Relaxed structures from a DFT study of a regular Si-O bond near the interface of amorphous SiO2 on amorphous InGaZnO4 (model 2)

They can include metastable forms and reference structures, such as a clean host or a free molecule. Learned potentials proposed many of the starting structures, and made any amorphous part.

A reaction's end (Ga20H2In20O150Si35Zn20), relaxed in r2SCAN:
247
Lattice="11 0 0 0 11 0 0 0 26.7144" pbc="T T T"
O 5.016 3.519 0.011
O 3.382 9.154 0.02
In 8.5 5.784 0.146
Zn 8.783 0.927 0.25
O 6.847 1.435 0.286
In 10.941 8.825 0.255
O 7.52 3.876 0.486
O 6.815 6.944 0.723
Zn 10.673 3.575 0.816
Zn 5.693 0.135 0.914
O 6.689 9.479 0.915
Ga 2.349 10.571 0.921
O 9.66 10.348 1.104
Zn 2.691 7.596 1.203
O 9.636 7.568 1.241
Zn 2.427 2.579 1.64
O 9.515 2.244 1.666
O 3.976 6.282 1.699
O 4.061 0.003 1.763
O 1.442 9.161 1.815
O 1.508 0.874 1.996
O 0.956 4.177 2.163
O 9.11 5.2 2.154
In 8.36 9.187 2.333
Zn 10.503 0.672 2.433
Zn 10.742 6.387 2.393
In 7.95 3.334 2.589
In 5.764 6.626 2.571
O 1.503 6.846 2.924
O 3.388 3.274 3.116
In 2.844 5.256 3.197
O 6.594 2.004 3.425
Ga 4.515 10.243 3.417
O 7.479 7.592 3.489
O 6.766 5.028 3.646
Ga 1.636 8.574 3.647
O 8.889 10.796 3.59
O 3.53 8.722 3.721
O 6.321 10.156 3.745
Ga 8.51 5.887 3.875
Zn 4.803 2.396 4.044
In 0.152 3.599 3.982
Zn 1.917 0.783 4.097
O 0.186 1.595 4.229
O 9.164 3.977 4.432
O 4.452 6.238 4.419
O 10.088 6.653 4.434
O 3.819 0.609 4.457
Ga 7.32 0.638 4.478
O 0.914 10.001 4.6
Zn 10.08 0.105 5.16
O 1.578 4.676 5.179
Zn 6.837 8.661 5.15
Ga 5.745 5.135 5.342
Ga 3.718 7.7 5.464
O 4.6 3.632 5.647
O 1.786 7.776 5.557
O 8.614 1.316 5.692
O 5.004 9.007 5.996
O 8.262 9.546 6.129
O 6.143 0.948 6.231
Ga 2.805 3.623 6.194
In 0.249 6.343 6.171
O 6.64 6.72 6.151
O 2.429 1.801 6.361
O 7.054 4.22 6.426
In 4.239 0.106 6.507
In 9.017 3.217 6.458
Ga 1.085 9.479 6.459
O 10.992 10.972 6.925
O 3.962 6.66 7.043
O 9.553 5.293 7.141
Zn 7.828 0.369 7.318
Zn 6.122 2.688 7.266
O 2.67 9.889 7.285
Ga 0.915 1.468 7.431
O 10.906 3.006 7.404
Ga 7.734 5.785 7.351
Zn 5.546 7.741 7.516
O 10.858 8.32 7.452
Ga 9.033 8.828 7.598
O 2.804 4.123 7.954
O 8.02 2.255 8.162
O 1.058 6.1 8.219
Ga 2.965 5.964 8.398
O 8.205 7.384 8.379
O 4.426 0.614 8.601
Zn 0.001 4.49 8.672
O 8.364 10.115 8.81
Zn 3.329 2.493 8.895
O 5.395 3.067 9.014
O 1.656 1.422 9.121
O 7.194 5.228 9.097
O 5.413 8.721 9.086
Ga 0.653 7.821 9.25
In 3.543 9.717 9.186
O 2.568 7.752 9.568
Ga 8.591 2.701 9.834
O 4.173 5.771 9.836
Ga 8.712 6.169 9.843
Ga 5.646 4.644 9.941
Zn 9.823 10.574 10.042
O 0.49 9.574 10.06
O 9.952 1.508 10.193
O 9.503 4.38 10.16
O 10.323 7.072 10.264
In 7.026 8.946 10.333
In 5.284 1.344 10.434
Ga 0.684 1.992 10.548
O 3.696 2.637 10.874
O 1.051 3.807 10.866
O 7.346 2.162 11.123
O 3.491 10.591 11.077
Ga 3.701 7.091 11.157
O 7.879 7.121 11.206
O 6.096 10.631 11.339
O 8.728 9.742 11.552
Ga 2.75 3.915 11.687
O 5.899 4.747 11.775
In 1.568 10.115 11.761
Zn 10.594 4.684 11.926
O 5.306 7.875 11.898
O 0.908 1.1 12.127
O 2.987 5.69 12.262
In 9.661 7.95 12.271
O 2.71 8.272 12.304
In 7.641 0.409 12.464
Zn 6.919 3.397 12.691
In 6.688 6.42 12.801
In 4.403 9.661 12.78
O 10.784 6.306 12.876
Zn 1.467 7.058 13.204
O 0.311 9.063 13.335
O 6.204 1.838 13.513
O 2.611 3.422 13.461
O 8.086 4.748 13.537
O 10.349 3.474 13.622
O 2.449 10.498 13.823
O 9.005 0.757 13.869
In 0.961 2.111 13.911
O 8.167 7.596 13.859
O 5.616 10.479 14.224
In 3.472 5.095 14.289
O 5.29 6.229 14.451
Si 1.146 9.863 14.514
Si 9.181 4.112 14.583
Si 5.631 0.998 14.785
O 0.176 0.078 15.028
O 2.181 6.52 15.116
Si 9.532 0.015 15.17
O 4.173 1.55 15.248
O 8.299 3.053 15.445
Si 8.181 8.129 15.386
O 8.945 9.537 15.357
O 4.041 8.247 15.666
O 1.653 2.479 15.758
O 9.861 5.033 15.754
Si 5.31 7.24 15.754
O 1.451 8.931 15.793
O 6.623 8.135 15.858
O 6.612 1.169 16.082
Si 2.532 7.779 16.098
Si 3.182 2.429 16.151
O 3.891 4.002 16.18
O 9.205 0.827 16.523
Si 7.994 1.894 16.523
O 8.933 7.278 16.518
O 5.087 6.23 17.003
Si 9.412 5.852 17.081
Si 4.645 4.751 17.471
O 3.202 1.977 17.69
O 2.552 7.521 17.68
O 5.913 3.904 17.915
O 8.21 5.12 17.882
O 7.986 2.477 18.029
O 10.572 6.125 18.176
O 0.8 0.735 18.309
Si 7.408 3.887 18.544
O 3.627 4.816 18.696
Si 2.024 1.752 18.767
O 9.885 9.703 19.114
O 1.36 3.135 19.277
Si 2.562 7.887 19.259
Si 10.835 0.019 19.415
O 2.965 9.419 19.555
Si 10.844 6.505 19.736
O 1.109 7.496 19.822
O 2.876 1.054 19.956
O 9.823 1.123 20.058
O 3.615 6.997 20.082
O 7.413 3.973 20.155
Si 3.778 5.404 20.21
O 9.662 7.41 20.412
O 0.108 5.107 20.535
Si 9.236 8.977 20.46
O 0.878 10.535 20.573
Si 2.483 10.611 20.553
Si 1.224 3.922 20.693
O 7.62 8.995 20.746
O 5.242 5.222 20.804
O 2.632 4.656 21.064
Si 6.543 4.513 21.423
O 7.562 0.534 21.504
Si 9.178 0.672 21.481
O 9.66 10.068 21.656
O 0.921 2.795 21.815
Si 7.093 10.018 21.923
O 5.502 9.892 22.049
O 3.047 10.56 22.043
O 6.004 3.293 22.32
O 7.378 5.576 22.293
O 9.671 1.714 22.595
Si 4.382 10.669 22.925
Si 0.173 2.117 23.089
O 4.936 1.136 23.276
O 8.908 7.5 23.366
O 7.675 9.782 23.439
O 9.645 5.019 23.454
Si 8.33 5.968 23.548
O 0.759 0.715 23.703
Si 5.397 2.637 23.651
Si 8.74 8.856 24.216
O 0.284 3.219 24.257
O 4.091 3.382 24.276
O 1.007 5.784 24.292
O 4.015 9.967 24.321
Si 10.794 4.726 24.534
O 10.221 9.492 24.584
O 3.093 7.469 24.672
O 6.573 2.718 24.781
Si 10.96 10.981 24.939
O 7.643 5.827 24.974
Si 2.089 6.368 25.344
Si 3.954 8.698 25.295
O 9.794 0.954 25.397
O 5.495 8.233 25.503
O 8.121 8.517 25.691
Si 3.639 3.645 25.829
O 2.978 5.13 25.906
O 10.281 4.817 26.09
O 1.035 10.465 26.085
H 0.124 2.147 26.438
Si 6.489 2.933 26.391
H 0.846 2.422 26.481
O 2.665 2.553 26.474
Si 6.731 8.283 26.514
O 1.297 7.121 26.555

A reaction's end (Ga20H2In20O150Si35Zn20), relaxed in r2SCAN:
247
Lattice="11 0 0 0 11 0 0 0 26.7144" pbc="T T T"
In 8.457 5.895 0.147
In 10.841 8.921 0.073
O 3.398 9.128 0.119
Zn 8.77 0.96 0.205
O 6.815 1.486 0.234
O 7.559 3.898 0.477
Zn 10.559 3.691 0.836
O 6.674 6.892 0.757
Zn 5.697 0.154 0.885
O 6.623 9.464 0.91
O 9.63 10.412 1.106
Ga 2.364 10.521 1.051
Zn 2.607 7.575 1.229
O 9.577 7.657 1.249
O 9.526 2.272 1.641
Zn 2.338 2.578 1.7
O 3.91 6.274 1.717
O 4.082 0.044 1.784
O 1.362 9.146 1.854
O 1.538 0.88 2.083
O 0.988 4.078 2.12
O 9.137 5.229 2.141
In 8.339 9.209 2.306
Zn 10.498 0.68 2.436
Zn 10.664 6.579 2.425
In 7.935 3.351 2.575
In 5.694 6.63 2.608
O 3.497 3.318 3
O 1.452 6.825 2.969
In 2.814 5.247 3.212
O 6.605 1.999 3.411
Ga 4.519 10.254 3.426
O 7.447 7.596 3.479
O 6.747 5.025 3.638
O 8.88 10.791 3.598
Ga 1.617 8.583 3.66
O 3.517 8.736 3.729
O 6.321 10.16 3.752
In 0.113 3.604 3.944
Ga 8.478 5.904 3.865
Zn 4.805 2.391 4.022
Zn 1.9 0.81 4.214
O 0.144 1.606 4.238
O 9.141 3.995 4.421
O 4.431 6.235 4.434
O 3.831 0.617 4.477
Ga 7.327 0.64 4.475
O 10.034 6.696 4.46
O 0.911 10.013 4.636
O 1.562 4.658 5.144
Zn 6.847 8.659 5.138
Zn 10.069 0.086 5.166
Ga 5.731 5.12 5.341
Ga 3.706 7.704 5.471
O 4.575 3.622 5.625
O 1.776 7.774 5.566
O 8.616 1.32 5.694
O 5.01 8.998 5.994
O 6.634 6.709 6.141
O 8.264 9.546 6.13
O 6.155 0.943 6.233
Ga 2.783 3.609 6.177
In 0.23 6.348 6.165
O 2.364 1.795 6.302
O 7.04 4.208 6.423
In 4.269 0.074 6.505
In 9.014 3.219 6.451
Ga 1.077 9.481 6.48
O 10.97 10.965 6.948
O 3.96 6.66 7.045
O 9.544 5.29 7.134
Zn 7.84 0.368 7.318
Zn 6.129 2.672 7.272
Ga 7.727 5.778 7.341
O 2.674 9.886 7.282
Ga 0.889 1.47 7.43
O 10.891 3.011 7.416
Zn 5.553 7.729 7.511
O 10.854 8.313 7.456
Ga 9.03 8.825 7.598
O 2.799 4.109 7.935
O 8.02 2.254 8.162
O 1.057 6.091 8.209
Ga 2.962 5.951 8.389
O 8.198 7.38 8.37
O 4.424 0.615 8.588
Zn 0.001 4.489 8.682
O 8.362 10.111 8.811
Zn 3.332 2.489 8.888
O 5.394 3.062 9.011
O 1.658 1.424 9.106
O 7.19 5.224 9.088
O 5.414 8.721 9.074
Ga 0.655 7.814 9.246
In 3.546 9.711 9.18
O 2.568 7.745 9.561
Ga 8.593 2.696 9.833
O 4.167 5.756 9.829
Ga 8.71 6.164 9.832
Ga 5.647 4.638 9.937
Zn 9.822 10.574 10.04
O 0.488 9.569 10.05
O 9.958 1.507 10.184
O 9.498 4.377 10.161
O 10.323 7.062 10.253
In 7.026 8.944 10.325
In 5.281 1.341 10.431
Ga 0.69 1.994 10.537
O 1.052 3.812 10.847
O 3.69 2.632 10.864
O 7.347 2.157 11.12
Ga 3.704 7.087 11.146
O 3.496 10.591 11.064
O 7.882 7.121 11.192
O 6.095 10.628 11.326
O 8.726 9.741 11.547
Ga 2.751 3.916 11.674
In 1.573 10.118 11.742
O 5.905 4.741 11.768
Zn 10.595 4.686 11.919
O 5.31 7.872 11.881
O 0.92 1.104 12.115
O 2.989 5.689 12.253
In 9.668 7.951 12.256
O 2.715 8.271 12.291
In 7.631 0.401 12.465
Zn 6.936 3.397 12.688
In 6.697 6.417 12.785
In 4.404 9.655 12.771
O 10.791 6.309 12.866
Zn 1.476 7.054 13.192
O 0.318 9.071 13.309
O 2.622 3.417 13.447
O 6.192 1.848 13.505
O 8.108 4.753 13.52
O 10.371 3.483 13.617
O 9.017 0.766 13.842
O 8.176 7.592 13.84
O 2.463 10.498 13.802
In 0.974 2.111 13.904
O 5.634 10.482 14.199
In 3.483 5.087 14.276
O 5.3 6.226 14.426
Si 1.157 9.865 14.487
Si 9.201 4.123 14.574
Si 5.635 0.996 14.776
O 0.191 0.083 14.999
Si 9.547 0.018 15.139
O 2.194 6.516 15.102
O 4.179 1.524 15.269
O 8.959 9.54 15.32
O 8.315 3.057 15.422
Si 8.192 8.133 15.363
O 4.054 8.25 15.625
Si 5.323 7.244 15.724
O 1.664 2.469 15.753
O 9.878 5.044 15.75
O 6.633 8.143 15.83
O 1.458 8.93 15.762
O 6.634 1.162 16.058
Si 2.547 7.786 16.069
Si 3.189 2.418 16.16
O 3.905 3.991 16.159
O 9.227 0.826 16.493
Si 8.015 1.889 16.492
O 8.942 7.29 16.501
O 5.105 6.23 16.97
Si 9.424 5.87 17.075
Si 4.661 4.753 17.439
O 3.205 1.993 17.707
O 2.573 7.555 17.652
O 5.923 3.9 17.889
O 8.215 5.124 17.851
O 8.009 2.47 17.995
O 10.561 6.164 18.19
O 0.812 0.776 18.385
Si 7.426 3.879 18.501
O 3.627 4.848 18.649
Si 2.055 1.778 18.817
Si 2.596 7.931 19.227
O 9.907 9.756 19.215
O 1.409 3.172 19.322
Si 10.871 0.057 19.513
O 2.994 9.464 19.524
Si 10.866 6.554 19.745
O 1.153 7.522 19.802
O 2.924 1.083 20
O 3.688 7.056 20.017
O 7.451 3.939 20.109
Si 3.822 5.463 20.148
O 9.89 1.155 20.209
O 0.14 5.156 20.541
O 9.704 7.453 20.457
Si 9.288 9.021 20.576
O 0.946 10.558 20.635
Si 2.548 10.623 20.577
Si 1.286 4.01 20.705
O 5.289 5.222 20.698
O 7.685 9.076 20.909
O 2.682 4.77 21.044
Si 6.54 4.459 21.346
Si 9.328 0.676 21.664
O 7.71 0.587 21.766
O 9.78 10.069 21.777
O 1.061 2.93 21.886
Si 7.218 10.064 22.148
O 3.141 10.507 22.052
O 5.968 3.225 22.202
O 7.329 5.465 22.292
O 5.62 9.974 22.267
O 9.916 1.714 22.733
Si 4.404 10.72 23.018
Si 0.364 2.272 23.179
O 4.815 1.238 23.336
O 8.671 7.425 23.334
O 9.604 5.014 23.466
Si 5.403 2.703 23.6
Si 8.228 5.885 23.562
O 7.819 9.791 23.637
O 1.106 1.078 24.013
O 4.158 3.596 24.189
O 0.379 3.403 24.338
O 0.936 5.951 24.262
Si 8.772 8.681 24.348
O 4.018 10.114 24.457
Si 10.763 4.87 24.553
O 2.965 7.677 24.608
O 6.576 2.776 24.731
O 10.262 8.971 24.81
O 7.563 5.661 24.991
Si 2.016 6.554 25.293
Si 3.898 8.783 25.342
O 9.808 0.821 25.373
Si 0.385 0.796 25.475
O 5.401 8.196 25.497
Si 3.773 3.942 25.72
O 3.012 5.345 25.794
O 8.007 8.289 25.758
H 1.907 2.648 25.944
O 10.269 4.93 26.115
O 1.19 10.604 26.24
Si 6.522 3 26.344
H 0.634 1.988 26.397
O 2.757 2.805 26.4
Si 6.605 8.231 26.546
O 1.253 7.185 26.569
O 5.058 3.663 26.664

A reaction's end (Ga20H2In20O150Si35Zn20), relaxed in r2SCAN:
247
Lattice="11 0 0 0 11 0 0 0 26.7144" pbc="T T T"
In 8.4 5.805 0.102
In 10.985 9.047 0.074
O 3.505 9.059 0.125
O 6.993 1.482 0.213
Zn 9.021 1.177 0.265
O 7.254 3.975 0.54
Zn 10.721 3.534 0.631
O 6.699 6.918 0.749
O 6.791 9.496 0.9
Zn 5.873 0.174 0.975
O 9.74 10.556 1.006
Ga 2.542 10.522 1.126
Zn 2.652 7.568 1.236
O 9.717 7.818 1.297
Zn 2.34 2.555 1.749
O 3.945 6.252 1.696
O 4.222 0.018 1.834
O 9.545 2.425 1.817
O 1.44 9.174 1.821
O 1.016 4.082 2.031
O 9.073 5.338 2.107
O 1.62 0.851 2.178
In 8.473 9.242 2.275
Zn 10.687 6.577 2.377
Zn 10.561 0.73 2.468
In 7.883 3.445 2.594
In 5.709 6.665 2.6
O 1.473 6.839 2.948
O 3.532 3.333 2.974
In 2.825 5.249 3.196
O 6.596 2.013 3.385
O 7.458 7.647 3.46
Ga 4.561 10.256 3.499
O 8.931 10.827 3.549
O 6.741 5.073 3.648
Ga 1.621 8.59 3.651
O 3.525 8.751 3.728
In 0.043 3.611 3.802
Ga 8.478 5.99 3.85
O 6.365 10.192 3.775
Zn 4.807 2.397 4.035
Zn 1.912 0.834 4.286
O 0.154 1.642 4.268
Ga 7.354 0.676 4.445
O 9.133 4.08 4.417
O 4.426 6.257 4.424
O 10.051 6.751 4.44
O 3.854 0.629 4.513
O 0.908 10.015 4.627
O 1.527 4.645 5.085
Zn 6.881 8.684 5.126
Zn 10.074 0.093 5.165
Ga 5.718 5.144 5.337
Ga 3.708 7.716 5.466
O 4.555 3.647 5.609
O 1.78 7.778 5.556
O 8.626 1.35 5.663
O 5.023 9.016 5.974
Ga 2.751 3.623 6.14
In 0.234 6.335 6.129
O 6.641 6.736 6.128
O 8.306 9.575 6.105
O 6.17 0.967 6.245
O 2.348 1.805 6.291
In 9.024 3.253 6.424
O 7.03 4.229 6.414
In 4.297 0.076 6.527
Ga 1.079 9.481 6.472
O 10.974 10.97 6.942
O 3.97 6.673 7.038
O 9.541 5.313 7.133
Zn 7.852 0.395 7.3
Zn 6.138 2.693 7.27
Ga 7.724 5.798 7.328
O 2.681 9.884 7.269
Ga 0.876 1.486 7.421
O 10.876 3.023 7.43
O 10.857 8.32 7.45
Zn 5.561 7.75 7.497
Ga 9.039 8.842 7.585
O 2.791 4.115 7.903
O 8.031 2.278 8.14
O 1.056 6.098 8.188
Ga 2.96 5.953 8.367
O 8.189 7.407 8.363
O 4.409 0.621 8.595
Zn 10.994 4.507 8.682
O 8.36 10.13 8.792
Zn 3.327 2.502 8.864
O 5.391 3.067 9.006
O 1.654 1.43 9.094
O 7.177 5.248 9.073
O 5.405 8.738 9.061
Ga 0.649 7.816 9.229
In 3.527 9.715 9.179
O 2.561 7.748 9.552
Ga 8.589 2.703 9.818
O 4.152 5.753 9.816
Ga 8.701 6.176 9.82
Ga 5.64 4.648 9.922
O 0.488 9.574 10.036
Zn 9.823 10.577 10.022
O 9.948 1.51 10.179
O 9.479 4.387 10.158
O 10.318 7.067 10.241
In 7.026 8.953 10.299
In 5.267 1.345 10.429
Ga 0.682 1.995 10.522
O 3.674 2.636 10.846
O 1.031 3.815 10.835
O 7.342 2.159 11.106
Ga 3.688 7.086 11.13
O 3.482 10.594 11.064
O 7.871 7.128 11.184
O 6.087 10.628 11.315
O 8.723 9.743 11.527
Ga 2.732 3.917 11.656
In 1.557 10.116 11.739
O 5.895 4.743 11.755
Zn 10.568 4.678 11.915
O 5.291 7.867 11.871
O 0.902 1.103 12.103
O 2.972 5.688 12.236
In 9.652 7.951 12.249
O 2.696 8.269 12.28
In 7.63 0.404 12.44
Zn 6.917 3.394 12.675
In 6.681 6.418 12.773
In 4.391 9.648 12.759
O 10.767 6.303 12.857
Zn 1.459 7.041 13.163
O 0.293 9.07 13.299
O 2.599 3.414 13.428
O 6.185 1.837 13.489
O 8.075 4.74 13.534
O 10.337 3.468 13.611
O 8.16 7.586 13.836
O 2.437 10.494 13.801
O 8.985 0.728 13.857
In 0.951 2.106 13.89
O 5.603 10.474 14.194
In 3.471 5.079 14.256
O 5.282 6.22 14.415
Si 1.133 9.857 14.483
Si 9.171 4.102 14.578
Si 5.614 0.991 14.759
O 0.169 0.072 15.007
O 2.167 6.498 15.068
O 4.157 1.537 15.231
Si 9.526 10.989 15.152
O 8.968 9.5 15.348
O 8.295 3.035 15.437
Si 8.165 8.112 15.364
O 4.022 8.235 15.613
O 1.64 2.481 15.735
Si 5.299 7.239 15.711
O 9.85 5.02 15.754
O 6.599 8.154 15.807
O 1.43 8.91 15.752
Si 2.516 7.76 16.042
O 6.598 1.152 16.054
Si 3.167 2.421 16.132
O 3.886 3.991 16.151
O 9.191 0.796 16.503
Si 7.983 1.864 16.5
O 8.861 7.237 16.514
O 5.096 6.226 16.962
Si 9.396 5.835 17.084
Si 4.652 4.748 17.429
O 2.541 7.49 17.62
O 3.175 1.965 17.67
O 5.918 3.894 17.868
O 8.237 5.069 17.916
O 7.972 2.426 18.013
O 10.561 6.163 18.16
O 0.75 0.792 18.392
Si 7.399 3.836 18.529
O 3.631 4.83 18.651
Si 2.021 1.778 18.778
Si 2.576 7.908 19.182
O 9.865 9.78 19.243
O 1.398 3.187 19.265
O 2.989 9.45 19.418
Si 10.856 0.056 19.545
Si 10.858 6.542 19.715
O 1.134 7.524 19.778
O 2.893 1.077 19.955
O 3.654 7.045 20.003
O 7.365 3.87 20.14
Si 3.796 5.452 20.148
O 9.938 1.14 20.348
O 9.692 7.427 20.432
O 0.122 5.143 20.512
Si 2.559 10.595 20.494
Si 9.299 8.992 20.594
O 0.963 10.497 20.602
Si 1.26 3.99 20.665
O 5.254 5.235 20.732
O 2.653 4.745 21.034
O 7.708 9.053 20.953
Si 6.489 4.448 21.381
Si 9.409 0.592 21.79
O 0.999 2.865 21.797
O 9.832 9.979 21.828
O 7.785 0.543 21.887
O 3.194 10.456 21.942
Si 7.253 10.017 22.209
O 5.868 3.251 22.268
O 7.334 5.48 22.26
O 5.661 9.879 22.283
O 10.053 1.512 22.945
Si 4.402 10.597 22.978
Si 0.471 2.268 23.195
O 4.858 1.099 23.347
O 9.604 4.98 23.411
O 8.814 7.403 23.376
Si 8.25 5.881 23.53
Si 5.299 2.621 23.624
O 7.84 9.733 23.702
O 1.392 1.23 24.054
O 3.947 3.354 24.203
O 0.469 3.489 24.238
O 0.92 6.019 24.281
O 3.888 9.882 24.324
Si 8.866 8.67 24.387
Si 10.764 4.9 24.507
O 6.446 2.788 24.771
O 3.205 7.346 24.791
O 10.301 9.18 24.846
O 7.546 5.638 24.934
Si 2.037 6.39 25.391
Si 3.989 8.651 25.36
O 5.574 8.328 25.452
H 4.506 0.387 25.697
Si 1.206 1.29 25.681
Si 3.462 3.551 25.733
O 8.149 8.189 25.792
O 2.741 4.981 25.915
O 10.226 4.921 26.058
H 4.419 0.927 26.205
O 10.784 1.852 26.215
O 2.376 2.394 26.279
O 1.536 10.831 26.285
Si 6.374 2.929 26.393
O 1.29 7.169 26.593
Si 6.728 8.26 26.551
O 4.769 3.239 26.687

A reaction's end (Ga20H2In20O150Si35Zn20), relaxed in r2SCAN:
247
Lattice="11 0 0 0 11 0 0 0 26.7144" pbc="T T T"
O 5.1 3.593 0.001
In 8.541 5.831 0.12
O 3.506 9.111 0.144
O 6.96 1.432 0.217
Zn 8.987 1.085 0.262
O 7.628 3.856 0.445
Zn 10.786 3.385 0.589
O 6.701 6.816 0.705
Zn 5.81 0.124 0.916
O 6.642 9.388 0.91
O 9.663 10.434 1.005
Ga 2.44 10.501 1.019
Zn 2.623 7.566 1.222
O 9.65 7.656 1.187
O 3.915 6.253 1.731
O 4.152 0.072 1.773
O 1.551 0.933 1.826
O 9.604 2.328 1.791
Zn 2.375 2.625 1.76
O 1.403 9.174 1.844
O 0.975 4.125 2.073
O 9.087 5.299 2.165
In 8.404 9.189 2.235
Zn 10.608 0.649 2.395
Zn 10.695 6.508 2.379
In 7.974 3.405 2.585
In 5.716 6.623 2.579
O 1.462 6.851 2.949
O 3.499 3.33 3.084
In 2.804 5.263 3.24
O 6.639 2.022 3.39
O 7.452 7.627 3.443
Ga 4.54 10.277 3.42
O 8.936 10.758 3.542
Ga 1.642 8.603 3.647
O 6.753 5.047 3.651
O 3.543 8.757 3.733
O 6.344 10.192 3.743
In 0.067 3.571 3.826
Ga 8.479 5.963 3.873
Zn 4.854 2.403 4.051
O 0.222 1.575 4.168
Ga 7.386 0.649 4.418
Zn 1.954 0.858 4.442
O 9.159 4.032 4.438
O 4.439 6.245 4.437
O 3.873 0.624 4.508
O 10.041 6.744 4.455
O 0.952 10.025 4.645
Zn 10.109 0.07 5.126
O 1.529 4.643 5.117
Zn 6.883 8.679 5.106
Ga 5.738 5.133 5.342
Ga 3.726 7.71 5.47
O 8.667 1.323 5.642
O 1.797 7.771 5.558
O 4.586 3.631 5.652
O 5.054 8.99 5.987
In 0.243 6.333 6.134
O 6.663 6.719 6.126
O 8.297 9.557 6.113
O 6.201 0.96 6.23
Ga 2.773 3.627 6.155
O 2.334 1.814 6.295
In 9.027 3.227 6.437
O 7.053 4.216 6.422
In 4.363 0.023 6.523
Ga 1.101 9.47 6.485
O 10.992 10.966 6.934
O 9.559 5.299 7.141
O 3.98 6.671 7.052
Zn 7.88 0.377 7.284
Zn 6.137 2.684 7.269
Ga 7.742 5.784 7.334
O 2.708 9.881 7.27
O 10.878 3.007 7.445
Ga 0.88 1.475 7.454
Zn 5.586 7.727 7.509
O 10.87 8.316 7.457
Ga 9.047 8.829 7.587
O 2.8 4.111 7.919
O 8.036 2.253 8.144
O 1.066 6.097 8.2
Ga 2.968 5.951 8.382
O 8.202 7.392 8.366
O 4.435 0.611 8.591
Zn 10.988 4.511 8.674
O 8.379 10.118 8.796
Zn 3.343 2.501 8.882
O 5.4 3.063 9.01
O 1.675 1.425 9.114
O 7.184 5.239 9.08
O 5.424 8.732 9.064
Ga 0.658 7.81 9.243
In 3.545 9.709 9.188
O 2.571 7.747 9.568
Ga 8.603 2.693 9.82
O 4.152 5.745 9.838
Ga 8.705 6.17 9.832
Ga 5.646 4.643 9.931
Zn 9.834 10.574 10.033
O 0.498 9.568 10.05
O 9.969 1.507 10.178
O 9.493 4.381 10.159
O 10.323 7.062 10.252
In 7.039 8.955 10.308
In 5.284 1.342 10.433
Ga 0.699 1.996 10.542
O 3.693 2.635 10.864
O 1.054 3.811 10.861
O 7.356 2.155 11.111
O 3.493 10.588 11.073
Ga 3.688 7.08 11.155
O 7.874 7.127 11.19
O 6.099 10.626 11.326
O 8.734 9.744 11.54
Ga 2.754 3.915 11.684
O 5.906 4.742 11.762
In 1.568 10.112 11.755
Zn 10.591 4.685 11.918
O 5.294 7.867 11.885
O 0.915 1.1 12.119
O 2.982 5.686 12.27
In 9.659 7.948 12.258
O 2.702 8.267 12.302
In 7.637 0.404 12.456
Zn 6.933 3.395 12.68
In 6.68 6.419 12.784
In 4.4 9.649 12.776
O 10.78 6.307 12.87
Zn 1.463 7.055 13.209
O 0.306 9.062 13.324
O 6.189 1.844 13.497
O 2.613 3.412 13.456
O 8.094 4.752 13.522
O 10.358 3.481 13.618
O 9.008 0.768 13.848
O 8.154 7.6 13.836
O 2.449 10.493 13.816
In 0.961 2.108 13.907
O 5.617 10.483 14.207
In 3.457 5.082 14.3
O 5.279 6.218 14.435
Si 1.143 9.86 14.503
Si 9.187 4.121 14.573
Si 5.626 1.001 14.773
O 0.173 0.077 15.011
Si 9.53 0.017 15.148
O 2.172 6.513 15.132
O 4.172 1.541 15.26
O 8.93 9.544 15.326
O 8.304 3.059 15.43
Si 8.165 8.136 15.36
O 4.032 8.246 15.64
O 9.862 5.046 15.746
Si 5.298 7.237 15.731
O 1.646 2.459 15.76
O 6.606 8.14 15.83
O 1.441 8.929 15.783
O 6.619 1.169 16.06
Si 2.528 7.785 16.097
Si 3.171 2.403 16.171
O 3.864 3.985 16.195
O 9.209 0.827 16.501
Si 8 1.893 16.5
O 8.911 7.288 16.495
O 5.075 6.228 16.982
Si 9.401 5.871 17.067
Si 4.642 4.75 17.459
O 3.179 1.923 17.703
O 2.566 7.567 17.685
O 5.914 3.895 17.873
O 8.204 5.123 17.861
O 7.996 2.472 18.006
O 10.544 6.178 18.171
O 0.754 0.753 18.397
Si 7.406 3.881 18.507
O 3.644 4.832 18.698
Si 2.01 1.751 18.803
O 1.385 3.178 19.243
O 9.835 9.752 19.218
Si 2.551 7.93 19.266
Si 10.809 0.043 19.525
O 2.962 9.455 19.593
Si 10.824 6.561 19.729
O 1.084 7.559 19.8
O 2.845 1.076 20.023
O 7.395 3.954 20.114
O 3.591 7.022 20.085
O 9.828 1.148 20.219
Si 3.788 5.435 20.206
O 9.643 7.436 20.442
O 0.123 5.156 20.503
Si 9.212 9 20.567
Si 2.474 10.621 20.621
Si 1.23 3.971 20.65
O 0.872 10.534 20.652
O 5.261 5.278 20.786
O 7.602 9.031 20.881
O 2.645 4.676 21.058
Si 6.551 4.522 21.38
Si 9.206 0.666 21.646
O 7.589 0.558 21.7
O 0.883 2.832 21.744
O 9.67 10.062 21.774
Si 7.105 10.036 22.091
O 3.042 10.535 22.114
O 5.507 9.97 22.195
O 5.979 3.328 22.285
O 7.445 5.514 22.254
O 9.716 1.713 22.762
Si 4.357 10.761 23.006
Si 0.234 2.207 23.081
O 4.779 1.291 23.243
O 8.793 7.474 23.34
O 9.759 5.087 23.421
Si 8.36 5.918 23.527
Si 5.376 2.726 23.633
O 7.668 9.767 23.597
O 0.899 0.885 23.766
O 0.438 3.337 24.211
O 4.138 3.571 24.299
O 1.139 5.839 24.275
Si 8.719 8.757 24.324
Si 10.894 4.821 24.521
O 2.939 7.848 24.528
O 4.091 10.212 24.501
O 6.567 2.717 24.748
O 10.123 9.32 24.806
O 7.687 5.64 24.944
Si 2.154 6.621 25.249
Si 3.946 8.837 25.329
Si 0.926 0.815 25.399
O 5.425 8.181 25.45
H 2.274 1.425 25.598
O 3.387 5.643 25.735
O 8.011 8.262 25.723
Si 3.849 4.111 25.803
H 2.291 2.556 26.019
O 10.723 1.636 26.12
O 10.365 4.851 26.07
O 1.305 10.415 26.116
Si 6.571 2.944 26.358
O 2.55 3.372 26.535
O 1.313 7.203 26.506
Si 6.618 8.171 26.52
In 10.873 8.923 26.709
